Relaxed structures: Al6Te7Se

Hydrostatic pressure was applied to Al6Te7Se. The atoms and the lattice relaxed at each pressure.

Al6Te7Se (Pm), relaxed in r2SCAN+D3(BJ) (VASP):
{"group": "Pm", "cell": {"a": 7.01, "b": 3.955, "c": 13.563, "beta": 99.27}, "sites": [["Al", "1a", 0.0097, 0, 0.0091], ["Al", "1a", 0.3875, 0, 0.2729], ["Al", "1a", 0.5472, 0, 0.7257], ["Al", "1b", 0.0606, 0.5, 0.7308], ["Al", "1b", 0.5349, 0.5, 0.0044], ["Al", "1b", 0.8872, 0.5, 0.2603], ["Se", "1a", 0.7468, 0, 0.1166], ["Te", "1a", 0.0854, 0, 0.3659], ["Te", "1a", 0.3426, 0, 0.8828], ["Te", "1a", 0.8567, 0, 0.6327], ["Te", "1b", 0.247, 0.5, 0.1213], ["Te", "1b", 0.3533, 0.5, 0.6245], ["Te", "1b", 0.6012, 0.5, 0.3672], ["Te", "1b", 0.8398, 0.5, 0.8857]]}

Al6Te7Se (Pm), at 0.5 GPa, relaxed in r2SCAN+D3(BJ) (VASP):
{"group": "Pm", "cell": {"a": 6.965, "b": 3.947, "c": 13.43, "beta": 100.02}, "sites": [["Al", "1a", 0.0027, 0, 0.0071], ["Al", "1a", 0.39, 0, 0.2745], ["Al", "1a", 0.5567, 0, 0.7272], ["Al", "1b", 0.0703, 0.5, 0.7309], ["Al", "1b", 0.5301, 0.5, 0.0052], ["Al", "1b", 0.8926, 0.5, 0.2619], ["Se", "1a", 0.7398, 0, 0.1161], ["Te", "1a", 0.0909, 0, 0.3697], ["Te", "1a", 0.3305, 0, 0.8805], ["Te", "1a", 0.8633, 0, 0.6311], ["Te", "1b", 0.2388, 0.5, 0.1217], ["Te", "1b", 0.3609, 0.5, 0.6232], ["Te", "1b", 0.6065, 0.5, 0.3692], ["Te", "1b", 0.8268, 0.5, 0.8817]]}

Al6Te7Se (Pm), at 0.5 GPa, relaxed in rev-vdW-DF2 (VASP):
{"group": "Pm", "cell": {"a": 6.978, "b": 3.983, "c": 13.354, "beta": 100.26}, "sites": [["Al", "1a", 0.4003, 0, 0.2764], ["Al", "1a", 0.5619, 0, 0.7266], ["Al", "1a", 0.9952, 0, 0.0053], ["Al", "1b", 0.0768, 0.5, 0.7296], ["Al", "1b", 0.5251, 0.5, 0.0065], ["Al", "1b", 0.9052, 0.5, 0.2631], ["Se", "1a", 0.7298, 0, 0.1178], ["Te", "1a", 0.1008, 0, 0.3745], ["Te", "1a", 0.3152, 0, 0.8792], ["Te", "1a", 0.8678, 0, 0.6273], ["Te", "1b", 0.2274, 0.5, 0.1237], ["Te", "1b", 0.3661, 0.5, 0.6194], ["Te", "1b", 0.6171, 0.5, 0.3724], ["Te", "1b", 0.8113, 0.5, 0.8782]]}

Al6Te7Se (Pm), at 1 GPa, relaxed in r2SCAN+D3(BJ) (VASP):
{"group": "Pm", "cell": {"a": 6.936, "b": 3.938, "c": 13.323, "beta": 100.24}, "sites": [["Al", "1a", 0.0002, 0, 0.0063], ["Al", "1a", 0.3925, 0, 0.276], ["Al", "1a", 0.5598, 0, 0.727], ["Al", "1b", 0.0734, 0.5, 0.7301], ["Al", "1b", 0.5281, 0.5, 0.0057], ["Al", "1b", 0.8969, 0.5, 0.2625], ["Se", "1a", 0.7366, 0, 0.1164], ["Te", "1a", 0.094, 0, 0.3722], ["Te", "1a", 0.3243, 0, 0.8797], ["Te", "1a", 0.8653, 0, 0.6293], ["Te", "1b", 0.2347, 0.5, 0.1226], ["Te", "1b", 0.3634, 0.5, 0.6217], ["Te", "1b", 0.6104, 0.5, 0.3706], ["Te", "1b", 0.8204, 0.5, 0.88]]}

Al6Te7Se (Pm), at 1 GPa, relaxed in rev-vdW-DF2 (VASP):
{"group": "Pm", "cell": {"a": 6.952, "b": 3.974, "c": 13.254, "beta": 100.32}, "sites": [["Al", "1a", 0.4033, 0, 0.2772], ["Al", "1a", 0.5633, 0, 0.7259], ["Al", "1a", 0.9938, 0, 0.0049], ["Al", "1b", 0.0781, 0.5, 0.7287], ["Al", "1b", 0.5239, 0.5, 0.0069], ["Al", "1b", 0.9084, 0.5, 0.2641], ["Se", "1a", 0.727, 0, 0.1184], ["Te", "1a", 0.1038, 0, 0.3765], ["Te", "1a", 0.311, 0, 0.8786], ["Te", "1a", 0.8686, 0, 0.6255], ["Te", "1b", 0.2245, 0.5, 0.1244], ["Te", "1b", 0.3671, 0.5, 0.6176], ["Te", "1b", 0.6198, 0.5, 0.374], ["Te", "1b", 0.8073, 0.5, 0.8772]]}

Al6Te7Se (Pm), at 1.5 GPa, relaxed in r2SCAN+D3(BJ) (VASP):
{"group": "Pm", "cell": {"a": 6.91, "b": 3.93, "c": 13.23, "beta": 100.36}, "sites": [["Al", "1a", 0.3951, 0, 0.2771], ["Al", "1a", 0.5618, 0, 0.7267], ["Al", "1a", 0.9984, 0, 0.0057], ["Al", "1b", 0.0755, 0.5, 0.7295], ["Al", "1b", 0.5267, 0.5, 0.0061], ["Al", "1b", 0.9007, 0.5, 0.263], ["Se", "1a", 0.734, 0, 0.1167], ["Te", "1a", 0.0968, 0, 0.3741], ["Te", "1a", 0.3191, 0, 0.8792], ["Te", "1a", 0.8666, 0, 0.6277], ["Te", "1b", 0.2314, 0.5, 0.1234], ["Te", "1b", 0.365, 0.5, 0.6202], ["Te", "1b", 0.6137, 0.5, 0.3718], ["Te", "1b", 0.8154, 0.5, 0.8788]]}

Al6Te7Se (Pm), at 1.5 GPa, relaxed in rev-vdW-DF2 (VASP):
{"group": "Pm", "cell": {"a": 6.93, "b": 3.965, "c": 13.169, "beta": 100.38}, "sites": [["Al", "1a", 0.4059, 0, 0.2776], ["Al", "1a", 0.5642, 0, 0.7253], ["Al", "1a", 0.9927, 0, 0.0046], ["Al", "1b", 0.079, 0.5, 0.728], ["Al", "1b", 0.523, 0.5, 0.0073], ["Al", "1b", 0.911, 0.5, 0.265], ["Se", "1a", 0.7248, 0, 0.1191], ["Te", "1a", 0.1065, 0, 0.378], ["Te", "1a", 0.3077, 0, 0.8782], ["Te", "1a", 0.8691, 0, 0.624], ["Te", "1b", 0.2222, 0.5, 0.125], ["Te", "1b", 0.3676, 0.5, 0.6161], ["Te", "1b", 0.6222, 0.5, 0.3754], ["Te", "1b", 0.804, 0.5, 0.8764]]}

Al6Te7Se (Pm), at 2 GPa, relaxed in r2SCAN+D3(BJ) (VASP):
{"group": "Pm", "cell": {"a": 6.887, "b": 3.923, "c": 13.149, "beta": 100.43}, "sites": [["Al", "1a", 0.3977, 0, 0.2778], ["Al", "1a", 0.5633, 0, 0.7264], ["Al", "1a", 0.9969, 0, 0.0051], ["Al", "1b", 0.077, 0.5, 0.7289], ["Al", "1b", 0.5255, 0.5, 0.0066], ["Al", "1b", 0.9041, 0.5, 0.2635], ["Se", "1a", 0.7316, 0, 0.1171], ["Te", "1a", 0.0994, 0, 0.3757], ["Te", "1a", 0.3149, 0, 0.8789], ["Te", "1a", 0.8675, 0, 0.6264], ["Te", "1b", 0.2284, 0.5, 0.124], ["Te", "1b", 0.3662, 0.5, 0.619], ["Te", "1b", 0.6165, 0.5, 0.3728], ["Te", "1b", 0.8111, 0.5, 0.8778]]}

Al6Te7Se (Pm), at 2 GPa, relaxed in rev-vdW-DF2 (VASP):
{"group": "Pm", "cell": {"a": 6.909, "b": 3.956, "c": 13.094, "beta": 100.41}, "sites": [["Al", "1a", 0.4081, 0, 0.278], ["Al", "1a", 0.5648, 0, 0.7247], ["Al", "1a", 0.9919, 0, 0.0045], ["Al", "1b", 0.0797, 0.5, 0.7274], ["Al", "1b", 0.5223, 0.5, 0.0076], ["Al", "1b", 0.9128, 0.5, 0.2658], ["Se", "1a", 0.723, 0, 0.1197], ["Te", "1a", 0.1085, 0, 0.3793], ["Te", "1a", 0.3054, 0, 0.8778], ["Te", "1a", 0.8694, 0, 0.6226], ["Te", "1b", 0.2205, 0.5, 0.1254], ["Te", "1b", 0.368, 0.5, 0.6148], ["Te", "1b", 0.6239, 0.5, 0.3767], ["Te", "1b", 0.8016, 0.5, 0.8757]]}
